Relaxed structures from a DFT study of NH2 adsorbed on bare monoclinic HfO2(-111)

They can include metastable forms and reference structures, such as a clean host or a free molecule. Learned potentials proposed many of the starting structures, and made any amorphous part.

A slab (H2Hf36NO72, net moment 1 μB), relaxed in r2SCAN+rVV10 with the first 36 atoms held:
111
Lattice="11.8704 0 0 -4.9449 11.0328 0 0 0 26" pbc="T T F"
O 7.925 3.174 5
O 2.319 6.852 5
O -3.286 10.529 5
O 10.59 0.415 5.448
O 4.985 4.093 5.448
O -0.62 7.771 5.448
O 4.385 0.5 5.553
O -1.22 4.177 5.553
O 5.045 7.855 5.553
O 8.164 0.628 5.949
Hf 9.442 2.306 5.904
O 2.559 4.306 5.949
Hf 3.837 5.984 5.904
O -3.046 7.983 5.949
Hf -1.768 9.662 5.904
O 1.771 1.988 6.135
O 8.036 5.665 6.135
O 2.431 9.343 6.135
Hf 3.791 2.556 6.16
Hf -1.815 6.234 6.16
Hf 4.451 9.911 6.16
Hf 6.25 0.095 6.445
Hf 0.579 0.316 6.425
Hf 0.645 3.773 6.445
Hf 6.844 3.994 6.425
Hf 6.91 7.45 6.445
Hf 1.239 7.671 6.425
O 5.826 2.099 6.943
O 0.221 5.776 6.943
O 6.486 9.454 6.943
O -0.571 2.208 7.154
O 5.695 5.886 7.154
O 0.089 9.564 7.154
O 8.513 3.061 7.492
O 2.908 6.738 7.492
O -2.697 10.416 7.492
O 3.727 2.902 8.138
O -1.871 6.564 8.132
O 4.407 10.263 8.125
O 6.633 0.185 8.492
O 1.045 3.853 8.505
O 7.296 7.532 8.495
O 0.243 0.279 8.745
O 6.491 3.947 8.729
O 0.877 7.609 8.742
Hf 5.479 2.031 9.03
Hf -0.106 5.691 9.039
Hf 6.147 9.377 9.028
O 4.212 0.424 9.188
O -1.392 4.108 9.179
O 4.873 7.792 9.188
Hf -0.276 2.254 9.278
Hf 5.97 5.922 9.284
Hf 0.369 9.594 9.265
Hf 8.54 3.548 9.495
Hf 2.924 7.214 9.493
Hf -2.667 10.896 9.506
O 9.661 1.677 9.597
O 4.035 5.354 9.568
O -1.576 9.017 9.574
Hf 8.374 0.084 9.72
Hf -2.843 7.423 9.736
Hf 2.795 3.761 9.8
O 2.419 9.21 10.01
O 1.775 1.856 10.106
O 8.001 5.517 10.062
O 7.235 1.925 10.26
O 1.614 5.578 10.299
O -4.004 9.263 10.276
O 4.524 2.859 10.636
O -1.12 6.529 10.649
O 5.176 10.232 10.64
O -0.223 2.798 11.286
O 5.945 6.38 11.309
O 0.39 10.052 11.274
O 8.844 3.568 11.61
O 3.213 7.292 11.573
O -2.384 10.881 11.6
O 8.037 0.008 11.809
O -3.21 7.357 11.838
O 2.57 3.754 11.978
Hf 7.647 1.999 12.303
Hf 2.073 9.148 12.314
Hf -3.622 9.359 12.319
Hf 1.413 1.8 12.358
Hf 7.615 5.466 12.357
Hf 1.963 5.761 12.398
O 0.221 0.147 12.584
O 6.5 3.739 12.626
Hf -1.184 6.896 12.613
O 0.821 7.505 12.55
Hf 5.128 10.61 12.601
Hf 4.535 3.004 12.69
O 5.728 1.371 12.795
Hf -1.189 3.5 12.872
O 0.062 5.187 12.912
Hf 5.006 7.233 12.894
O 6.36 8.875 12.908
Hf -0.558 10.723 12.881
O 9.491 1.606 13.215
O -1.762 8.935 13.243
O 3.265 1.532 13.347
O -2.386 5.36 13.328
O 3.92 9.096 13.312
O 3.563 5.891 13.621
O 0.328 2.612 13.778
O 6.499 6.239 13.792
O 0.99 9.904 13.775
N 4.564 4.074 14.644
H 5.3 4.767 14.802
H 3.866 4.132 15.379

A slab (H2Hf36NO72, net moment 1 μB), relaxed in r2SCAN+rVV10 with the first 36 atoms held:
111
Lattice="11.8704 0 0 -4.9449 11.0328 0 0 0 26" pbc="T T F"
O 7.925 3.174 5
O 2.319 6.852 5
O -3.286 10.529 5
O 10.59 0.415 5.448
O 4.985 4.093 5.448
O -0.62 7.771 5.448
O 4.385 0.5 5.553
O -1.22 4.177 5.553
O 5.045 7.855 5.553
O 8.164 0.628 5.949
Hf 9.442 2.306 5.904
O 2.559 4.306 5.949
Hf 3.837 5.984 5.904
O -3.046 7.983 5.949
Hf -1.768 9.662 5.904
O 1.771 1.988 6.135
O 8.036 5.665 6.135
O 2.431 9.343 6.135
Hf 3.791 2.556 6.16
Hf -1.815 6.234 6.16
Hf 4.451 9.911 6.16
Hf 6.25 0.095 6.445
Hf 0.579 0.316 6.425
Hf 0.645 3.773 6.445
Hf 6.844 3.994 6.425
Hf 6.91 7.45 6.445
Hf 1.239 7.671 6.425
O 5.826 2.099 6.943
O 0.221 5.776 6.943
O 6.486 9.454 6.943
O -0.571 2.208 7.154
O 5.695 5.886 7.154
O 0.089 9.564 7.154
O 8.513 3.061 7.492
O 2.908 6.738 7.492
O -2.697 10.416 7.492
O 3.733 2.902 8.132
O -1.868 6.569 8.132
O 4.402 10.257 8.128
O 6.635 0.181 8.496
O 1.038 3.858 8.5
O 7.298 7.537 8.495
O 0.23 0.267 8.737
O 6.493 3.946 8.731
O 0.884 7.614 8.737
Hf 5.474 2.033 9.045
Hf -0.114 5.696 9.032
Hf 6.147 9.38 9.031
O 4.21 0.426 9.187
O -1.392 4.109 9.187
O 4.87 7.791 9.179
Hf -0.281 2.247 9.274
Hf 5.976 5.92 9.272
Hf 0.373 9.598 9.269
Hf 8.541 3.54 9.496
Hf 2.933 7.219 9.495
Hf -2.67 10.896 9.501
O 9.651 1.672 9.585
O 4.041 5.357 9.591
O -1.569 9.024 9.579
Hf 8.371 0.08 9.732
Hf -2.838 7.433 9.739
Hf 2.792 3.745 9.772
O 8.021 5.517 10.049
O 2.42 9.2 10.031
O 1.762 1.843 10.062
O 7.23 1.92 10.265
O 1.616 5.588 10.286
O -3.994 9.271 10.278
O 4.509 2.868 10.647
O -1.097 6.551 10.648
O 5.172 10.228 10.647
O -0.248 2.753 11.281
O 6.014 6.45 11.274
O 0.399 10.081 11.278
O 8.841 3.575 11.615
O 3.211 7.272 11.608
O -2.386 10.916 11.613
O 8.03 0.009 11.823
O -3.183 7.363 11.834
O 2.461 3.694 11.89
Hf 1.41 1.789 12.347
Hf 7.606 2.011 12.309
Hf 7.665 5.462 12.326
Hf 1.977 5.709 12.331
Hf 2.068 9.151 12.335
Hf -3.605 9.365 12.326
O 6.482 3.793 12.529
O 0.212 0.126 12.606
Hf -1.159 6.905 12.615
O 0.859 7.485 12.613
Hf 5.121 10.594 12.612
Hf 4.463 3.186 12.716
O 5.699 1.467 12.835
Hf -1.192 3.48 12.869
O 0.078 5.167 12.866
Hf 5.062 7.186 12.854
O 6.366 8.847 12.885
Hf -0.536 10.815 12.871
O 9.471 1.607 13.218
O -1.744 8.959 13.231
O 3.253 1.628 13.343
O -2.359 5.367 13.329
O 3.812 5.42 13.275
O 3.926 9.056 13.32
O 0.322 2.601 13.776
O 6.539 6.227 13.78
O 0.988 9.952 13.773
N 4.87 3.891 14.834
H 5.566 4.645 14.892
H 4.257 3.922 15.646

A slab (H2Hf36NO72, net moment 1 μB), relaxed in r2SCAN+rVV10 with the first 36 atoms held:
111
Lattice="11.8704 0 0 -4.9449 11.0328 0 0 0 26" pbc="T T F"
O 7.925 3.174 5
O 2.319 6.852 5
O -3.286 10.529 5
O 10.59 0.415 5.448
O 4.985 4.093 5.448
O -0.62 7.771 5.448
O 4.385 0.5 5.553
O -1.22 4.177 5.553
O 5.045 7.855 5.553
O 8.164 0.628 5.949
Hf 9.442 2.306 5.904
O 2.559 4.306 5.949
Hf 3.837 5.984 5.904
O -3.046 7.983 5.949
Hf -1.768 9.662 5.904
O 1.771 1.988 6.135
O 8.036 5.665 6.135
O 2.431 9.343 6.135
Hf 3.791 2.556 6.16
Hf -1.815 6.234 6.16
Hf 4.451 9.911 6.16
Hf 6.25 0.095 6.445
Hf 0.579 0.316 6.425
Hf 0.645 3.773 6.445
Hf 6.844 3.994 6.425
Hf 6.91 7.45 6.445
Hf 1.239 7.671 6.425
O 5.826 2.099 6.943
O 0.221 5.776 6.943
O 6.486 9.454 6.943
O -0.571 2.208 7.154
O 5.695 5.886 7.154
O 0.089 9.564 7.154
O 8.513 3.061 7.492
O 2.908 6.738 7.492
O -2.697 10.416 7.492
O 3.729 2.901 8.135
O -1.868 6.575 8.128
O 4.402 10.248 8.131
O 6.639 0.188 8.494
O 1.038 3.852 8.502
O 7.298 7.535 8.502
O 0.233 0.266 8.737
O 6.498 3.953 8.735
O 0.876 7.619 8.733
Hf 5.478 2.035 9.02
Hf -0.098 5.695 9.044
Hf 6.147 9.371 9.032
O 4.21 0.432 9.181
O -1.385 4.103 9.181
O 4.872 7.786 9.21
Hf -0.277 2.243 9.274
Hf 5.959 5.934 9.313
Hf 0.375 9.601 9.267
Hf 8.547 3.53 9.473
Hf 2.911 7.196 9.498
Hf -2.67 10.898 9.505
O 9.649 1.673 9.578
O 4.032 5.348 9.556
O -1.561 9.026 9.595
Hf 8.372 0.084 9.729
Hf -2.831 7.44 9.726
Hf 2.753 3.782 9.783
O 2.421 9.196 10.03
O 1.766 1.839 10.066
O 8.035 5.51 10.056
O 7.226 1.939 10.271
O 1.62 5.602 10.292
O -3.992 9.271 10.286
O 4.524 2.889 10.632
O -1.127 6.517 10.632
O 5.193 10.242 10.645
O -0.251 2.738 11.286
O 6.009 6.364 11.329
O 0.418 10.139 11.26
O 8.836 3.593 11.6
O 3.261 7.252 11.591
O -2.384 10.914 11.624
O 8.045 0.028 11.805
O -3.184 7.348 11.833
O 2.415 3.687 11.881
Hf 7.729 5.413 12.223
Hf 1.436 1.783 12.346
Hf 7.642 2.011 12.324
Hf 2.064 9.157 12.294
Hf -3.608 9.335 12.339
O 0.843 7.508 12.406
Hf 2.068 5.732 12.496
O 0.227 0.089 12.641
Hf 4.512 3.171 12.592
Hf -1.124 6.91 12.586
Hf 5.14 10.612 12.601
O 5.75 1.448 12.829
O 6.561 3.804 12.753
Hf -1.147 3.498 12.877
O 0.12 5.192 12.913
Hf 4.883 7.176 12.933
O 6.383 8.742 12.944
Hf -0.527 10.818 12.864
O 4.14 5.122 12.997
O 9.502 1.609 13.206
O -1.73 8.947 13.212
O 3.29 1.646 13.33
O -2.342 5.361 13.297
O 3.936 9.123 13.257
O 0.343 2.596 13.778
O 0.985 9.91 13.758
O 6.589 6.291 13.869
N 2.964 6.782 14.283
H 2.511 7.548 14.775
H 3.219 6.091 14.983
